Relaxed point defects in Ti5MoN6 (C2/m)

Each is one defect in a periodic cell, named by the atoms that it adds and removes. Nearby atoms may have rearranged, and its site needn't be the most stable one. Unless it was free, the lattice is the bulk crystal's, which may come from another functional.

Rh in place of one Ti atom (Mo8N48RhTi39, net moment 2.2 μB), relaxed in r2SCAN:
96
Lattice="-3.4411 0 9.7811 10.4048 0 0.0003 -5.2024 9.0152 -0.0002" pbc="T T T"
Rh 0.009 0.012 0.007
Ti -0.001 3.046 0.003
Ti 5.205 3.056 0.001
Ti 0.002 5.974 0.002
Ti 5.203 5.953 0
Ti 2.548 1.432 0.057
Ti -2.558 4.5 0.064
Ti -2.659 7.583 0.056
N 3.554 0.006 1.169
N 6.065 1.533 1.208
N -1.745 2.921 1.16
N 3.461 2.975 1.207
N 0.904 4.523 1.22
N 6.103 4.495 1.224
N -1.74 6.078 1.198
N 3.458 6.056 1.17
N 0.863 7.488 1.213
N 0.896 1.611 1.29
N -4.314 7.405 1.279
N 3.411 9.008 1.277
Ti -0.861 1.517 2.419
Ti 4.332 1.469 2.437
Ti 7.003 2.991 2.425
Mo -0.918 4.487 2.43
Ti 1.792 6.025 2.43
Ti 4.361 7.498 2.434
Ti -0.885 7.552 2.425
Ti 1.79 3.081 2.465
Mo 4.319 4.53 2.498
Ti -3.405 5.942 2.459
Mo -3.353 9.013 2.454
Mo 6.858 0.002 2.572
N 0.009 0.008 3.671
N 7.868 1.55 3.69
N 2.627 1.586 3.695
N 0.044 2.972 3.692
N 5.239 2.95 3.671
N -2.642 4.487 3.726
N 2.555 4.533 3.724
N 0.025 6.041 3.665
N 5.257 6.078 3.699
N -2.574 7.431 3.699
N 2.666 7.468 3.687
N -0.103 9.012 3.727
Ti 6.117 1.455 4.834
Ti 0.913 7.565 4.832
Ti 3.467 0 4.863
Ti 8.678 0 4.881
Ti 0.85 1.458 4.946
Ti -1.717 3.048 4.894
Ti 3.488 3.043 4.895
Ti 0.922 4.512 4.935
Ti 6.056 4.511 4.856
Ti -1.716 5.985 4.895
Ti 3.485 5.966 4.894
Ti -4.351 7.562 4.947
N -3.336 9.011 6.047
N 6.958 0.009 6.113
N -0.895 1.542 6.096
N 4.34 1.568 6.09
N 1.731 2.948 6.114
N -3.482 2.968 6.091
N -0.791 4.488 6.057
N 4.416 4.532 6.061
N -3.461 6.041 6.12
N 1.71 6.084 6.086
N -0.863 7.449 6.086
N -6.099 7.476 6.098
Mo 0.123 0.002 7.228
Ti 2.633 1.463 7.338
Ti 5.18 3.079 7.318
Mo 2.647 4.533 7.283
Ti -0.028 5.944 7.324
Ti 2.608 7.503 7.346
Ti -2.577 1.519 7.362
Ti -0.031 3 7.36
Mo -2.519 4.483 7.35
Ti -5.225 6.019 7.355
Ti -2.554 7.555 7.35
Mo -0.069 9.014 7.356
N 6.079 1.612 8.499
N 0.884 7.404 8.508
N -6.848 9.009 8.504
N 3.406 0.005 8.609
N 0.904 1.541 8.577
N -1.692 2.926 8.624
N 3.507 2.976 8.575
N -4.34 4.522 8.565
N 0.866 4.496 8.56
N -1.696 6.075 8.583
N 3.511 6.053 8.612
N -4.299 7.481 8.572
Ti 4.416 1.426 9.717
Ti -0.871 4.503 9.733
Ti -0.782 7.588 9.72
Ti 1.756 0.008 9.774

Rh in place of one Mo atom (Mo7N48RhTi40, net moment 2.2 μB), relaxed in r2SCAN:
96
Lattice="-3.4411 0 9.7811 10.4048 0 0.0003 -5.2024 9.0152 -0.0002" pbc="T T T"
Ti 0.014 0.002 0.021
Ti 5.224 0.005 0.023
Ti -0.052 3.04 0.037
Ti 2.586 7.552 0.045
Ti 7.768 1.417 0.051
Ti -0.035 5.971 0.054
N 0.98 4.505 1.133
N 0.863 1.554 1.219
N 6.028 1.56 1.185
N -1.768 2.942 1.196
N 3.454 2.952 1.178
N 6.07 4.507 1.234
N -1.786 6.087 1.163
N 3.456 6.057 1.212
N -4.346 7.453 1.173
N 0.845 7.465 1.224
N -1.708 9.012 1.22
N 3.561 9.008 1.183
Mo 6.995 0.025 2.373
Ti 4.365 1.525 2.449
Ti 6.941 2.991 2.426
Rh -0.777 4.545 2.43
Ti -3.419 6.033 2.426
Ti -0.875 1.477 2.451
Ti 1.77 3.055 2.452
Mo 4.24 4.487 2.483
Ti 1.737 5.981 2.462
Ti -0.893 7.508 2.45
Ti 4.369 7.551 2.453
Mo -3.516 8.977 2.468
N -0.056 0.008 3.717
N 5.209 0.007 3.67
N 2.634 1.526 3.669
N 7.83 1.543 3.706
N 0.051 2.916 3.715
N 5.251 2.973 3.696
N -2.654 4.506 3.711
N 2.517 4.52 3.724
N 5.234 6.034 3.664
N 0.062 6.115 3.739
N -2.545 7.469 3.71
N 2.628 7.489 3.676
Ti 3.497 3.066 4.831
Ti -4.289 7.55 4.836
Ti -1.696 0.003 4.924
Ti 0.925 1.435 4.872
Ti 6.056 1.464 4.947
Ti -1.743 3.052 4.919
Ti 0.876 4.504 4.889
Ti 6.065 4.51 4.929
Ti -1.747 5.952 4.936
Ti 3.492 5.962 4.85
Ti -1.696 9.012 4.915
Ti 0.865 7.591 4.957
N 7.045 0.011 6.087
N -0.858 1.553 6.107
N 4.305 1.567 6.07
N 1.734 2.944 6.079
N -3.482 2.969 6.108
N -0.762 4.501 6.064
N 4.36 4.507 6.121
N -3.501 6.059 6.081
N 1.738 6.067 6.104
N -6.069 7.448 6.066
N -0.875 7.467 6.113
N -3.425 9.001 6.122
Mo 5.265 0.028 7.278
Ti -2.598 1.495 7.335
Ti 2.657 1.519 7.342
Ti 0.032 3.031 7.332
Ti 5.188 2.982 7.343
Mo -2.519 4.528 7.265
Ti -5.174 6.03 7.345
Ti 0.003 5.99 7.329
Ti -2.604 7.481 7.331
Mo 2.574 4.49 7.371
Ti 2.655 7.547 7.35
Mo -5.243 8.985 7.365
N -1.794 0.032 8.596
N 0.916 1.534 8.56
N 6.112 1.552 8.598
N 3.535 2.95 8.598
N -1.698 2.975 8.571
N -4.315 4.509 8.552
N 0.839 4.516 8.585
N -1.691 6.05 8.596
N 3.52 6.055 8.566
N -4.267 7.468 8.595
N 0.906 7.479 8.565
N -1.732 8.998 8.551
Ti 1.804 3.052 9.73
Ti -6.016 7.596 9.708
Ti -0.812 1.464 9.757
Ti -0.778 4.505 9.755
Ti 4.353 4.506 9.77
Ti 1.808 5.968 9.75

Rh in place of one N atom (Mo8N47RhTi40), relaxed in r2SCAN:
96
Lattice="-3.4411 0 9.7811 10.4048 0 0.0003 -5.2024 9.0152 -0.0002" pbc="T T T"
Ti 5.246 0 0.05
Ti 5.21 3.05 0.034
Ti -2.567 4.52 0.065
Ti 2.639 4.508 0.06
Ti 5.172 5.95 0.07
Rh 0.853 1.508 1.225
N 6.046 1.567 1.198
N 3.46 2.948 1.196
N -1.774 2.968 1.189
N 0.885 4.546 1.206
N 6.138 4.506 1.204
N -1.748 6.079 1.193
N 3.425 6.092 1.192
N -4.346 7.46 1.221
N 0.849 7.466 1.198
N -1.68 9.008 1.189
N 3.487 9.009 1.192
Mo 6.9 0.024 2.433
Ti 4.302 1.475 2.446
Ti 6.927 3.004 2.445
Mo 4.346 4.539 2.386
Ti 1.758 6.032 2.432
Ti -0.878 7.501 2.448
Ti 4.321 7.525 2.44
Ti -1.047 1.515 2.528
Ti 1.834 3.174 2.546
Mo -0.924 4.515 2.477
Ti -3.442 5.98 2.466
Mo -3.328 8.85 2.597
N 7.786 1.542 3.736
N 2.641 1.572 3.697
N 0.036 2.997 3.712
N 5.212 2.977 3.687
N -2.668 4.481 3.717
N 2.608 4.564 3.725
N 0.056 6.031 3.696
N 5.228 6.048 3.697
N 2.638 7.497 3.701
N -5.236 9.007 3.681
N -0.051 9.011 3.7
N -2.526 7.359 3.754
Ti 0.886 1.451 4.849
Ti -1.747 9.006 4.85
Ti 6.103 1.455 4.87
Ti -1.694 3.052 4.888
Ti -4.288 4.505 4.928
Ti -1.692 5.961 4.852
Ti 3.466 5.961 4.93
Ti -4.309 7.537 4.893
Ti 0.89 7.559 4.861
Ti -6.883 9.01 4.937
Ti 3.479 3.042 4.959
Ti 0.926 4.504 4.975
N 1.809 -0.001 6.076
N 4.341 1.52 6.111
N -0.877 1.564 6.075
N -3.48 2.943 6.088
N 1.727 2.932 6.088
N -0.833 4.505 6.114
N 4.429 4.517 6.08
N -3.471 6.063 6.107
N 1.712 6.075 6.078
N -6.072 7.471 6.105
N -0.862 7.47 6.101
N 1.779 9.008 6.092
Mo 0.025 0.019 7.297
Ti -2.584 1.486 7.329
Ti 2.591 1.484 7.326
Ti 0.035 2.988 7.313
Ti 5.223 3.052 7.33
Mo 2.637 4.514 7.27
Ti -5.199 5.99 7.344
Ti 0.043 6.002 7.346
Ti -2.581 7.53 7.325
Ti 2.575 7.487 7.318
Mo -2.655 4.508 7.353
Mo 0.031 9.001 7.398
N -6.963 9.001 8.545
N 3.432 0.001 8.577
N 0.983 1.547 8.562
N 6.108 1.585 8.555
N -1.668 2.986 8.551
N 3.51 2.982 8.566
N 0.871 4.488 8.571
N -4.43 4.569 8.574
N -1.689 6.031 8.563
N 3.497 6.049 8.582
N 0.904 7.375 8.56
N -4.298 7.488 8.565
Ti -0.687 1.464 9.616
Ti -3.452 3.178 9.602
Ti 1.638 8.893 9.605
Ti -3.428 5.984 9.743
Ti -0.834 7.54 9.722
Ti 4.38 1.462 9.757
Ti -6.06 7.578 9.778
